Relaxed structures from a DFT study of interstitial O in amorphous In-Ga-Zn oxide (In:Ga:Zn = 2:1:1)

They can include metastable forms and reference structures, such as a clean host or a free molecule. Learned potentials proposed many of the starting structures, and made any amorphous part.

A periodic cell (Ga18In36O100Zn18, charge -2), relaxed in HSE06:
172
Lattice="13.0742 0 0 0 13.0742 0 0 0 13.0742" pbc="T T T"
Zn 12.988 10.362 0.007
Zn 1.487 4.999 0.07
In 3.467 9.318 0.146
O 0.958 3.071 0.177
O 8.395 6.151 0.181
O 8.063 0.063 0.497
In 6.475 1.493 0.492
O 9.322 9.912 0.494
O 3.048 0.444 0.593
O 11.101 1.662 0.599
Zn 7.556 4.452 0.579
O 5.672 7.539 0.644
O 8.265 2.706 0.735
O 0.149 6.418 0.682
Zn 2.841 2.473 0.803
Ga 10.628 8.72 0.811
O 2.895 7.454 0.881
O 12.963 12.352 0.945
Zn 1.8 12.111 1.045
O 2.887 4.502 1.348
In 4.367 5.986 1.259
O 12.255 9.312 1.521
O 6.806 10.89 1.544
In 12.524 2.844 1.674
O 11.273 4.519 1.833
O 6.062 4.774 1.775
O 10.337 12.342 1.753
In 9.287 1.083 1.921
Ga 11.798 6.24 1.877
Zn 1.332 7.447 1.944
O 4.04 10.183 1.937
Zn 8.522 6.865 1.995
Zn 8.697 11.206 1.954
O 10.4 7.412 2.12
In 5.856 9.105 2.062
O 5.545 1.29 2.33
In 3.76 0.32 2.782
O 2.499 1.998 2.781
In 12.034 12.455 2.822
O 7.502 8.232 2.913
O 2.268 11.982 2.933
O 1.561 8.856 3.199
O 12.707 1.341 3.256
O 0.654 3.868 3.317
Zn 9.964 4.256 3.268
O 10.013 2.37 3.402
In 2.791 4.011 3.367
O 8.414 5.389 3.364
O 12.864 6.727 3.371
O 8.148 0.243 3.52
Ga 3.193 9.634 3.491
Ga 6.131 4.815 3.581
O 4.222 5.481 3.591
In 12.613 9.029 3.649
O 4.635 8.483 3.816
O 9.18 10.564 3.76
O 12.941 11.135 4.057
In 6.535 1.292 4.198
Ga 8.092 9.239 4.302
Ga 1.153 1.954 4.353
Ga 12.954 5.129 4.442
O 4.744 0.202 4.711
O 6.376 3.323 4.672
Ga 1.57 11.776 4.744
O 11.198 4.742 4.817
In 11.156 1.764 4.976
O 6.377 6.077 4.952
Ga 8.203 6.229 5
O 3.084 10.662 5.047
In 8.801 12.114 5.12
O 10.854 12.778 5.065
O 1.846 0.457 5.225
O 2.71 2.946 5.189
In 4.45 6.968 5.213
O 8.829 7.901 5.326
O 6.95 10.244 5.439
O 11.722 9.143 5.51
Zn 5.655 11.832 5.635
O 12.947 2.505 5.693
O 1.134 5.366 5.737
O 7.15 0.116 6.02
Zn 3.562 1.239 5.982
O 2.672 7.921 5.983
In 11.767 11.195 6.157
O 8.431 5.075 6.41
Zn 2.733 4.371 6.466
O 0.709 11.347 6.474
O 10.087 2.374 6.689
In 6.282 4.075 6.675
In 10.41 4.513 6.698
O 4.386 5.342 6.67
Zn 1.295 6.981 6.732
O 9.633 10.764 6.693
In 10.151 8.605 6.826
In 3.403 9.633 6.835
O 4.958 2.336 7.112
O 5.081 8.137 7.14
O 5.069 11.055 7.32
O 10.487 6.556 7.431
In 6.64 9.484 7.368
Zn 6.497 1.05 7.611
In 0.182 2.833 7.697
O 3.156 0.332 7.928
O 7.593 2.705 8.063
O 8.345 8.303 8.081
In 1.307 12.373 8.118
O 2.111 3.581 8.169
O 11.825 4.267 8.162
Zn 8.47 6.252 8.235
Ga 9.253 1.853 8.251
O 0.154 0.987 8.435
O 6.639 5.364 8.359
O 0.499 6.675 8.383
In 4.937 6.478 8.461
O 11.488 8.767 8.532
O 2.761 10.59 8.502
Zn 9.469 11.601 8.471
O 11.374 11.911 8.515
O 8.531 0.186 8.736
Ga 11.796 6.948 8.666
Ga 4.231 12.031 8.757
In 3.754 2.247 8.894
O 5.576 0.271 9.177
O 3.141 6.165 9.348
O 6.621 9.825 9.421
In 1.344 5.133 9.509
O 10.527 2.226 9.571
O 9.055 5.058 9.697
In 11.767 0.445 9.813
Ga 8.273 9.07 9.846
O 0.532 11.51 9.828
O 5.1 3.488 9.924
In 7.279 3.858 9.864
In 11.884 10.263 9.946
Ga 11.325 4.012 10.008
O 9.613 10.321 10.043
O 0.116 3.613 10.217
O 11.641 6.108 10.313
In 7.197 0.16 10.494
O 5.316 7.307 10.464
O 3.627 11.817 10.534
In 2.009 10.345 10.618
O 2.766 1.874 10.709
Zn 5.228 9.318 10.664
O 7.755 2.088 11.029
O 8.278 7.649 10.962
Ga 3.387 6.815 11.065
O 0.199 9.092 11.123
O 3.225 8.687 11.155
Zn 0.952 2.296 11.393
O 1.533 6.058 11.441
O 7.598 11.427 11.435
O 10.241 0.243 11.543
O 12.897 0.783 11.485
In 9.721 6.097 11.522
In 3.777 0.419 11.749
Ga 4.932 3.946 11.688
O 10.511 4.06 11.7
O 6.678 4.707 11.788
In 12.859 7.206 11.77
In 6.672 6.852 12.036
O 11.617 11.184 11.956
In 9.598 2.224 12.08
In 9.535 11.344 12.075
O 5.733 -0.001 12.244
O 4.079 5.497 12.191
O 10.937 7.591 12.45
O 5.272 10.069 12.414
Ga 11.81 0.072 12.777
O 4.705 2.546 12.831
O 1.866 10.62 12.817
Ga 6.446 11.43 12.908
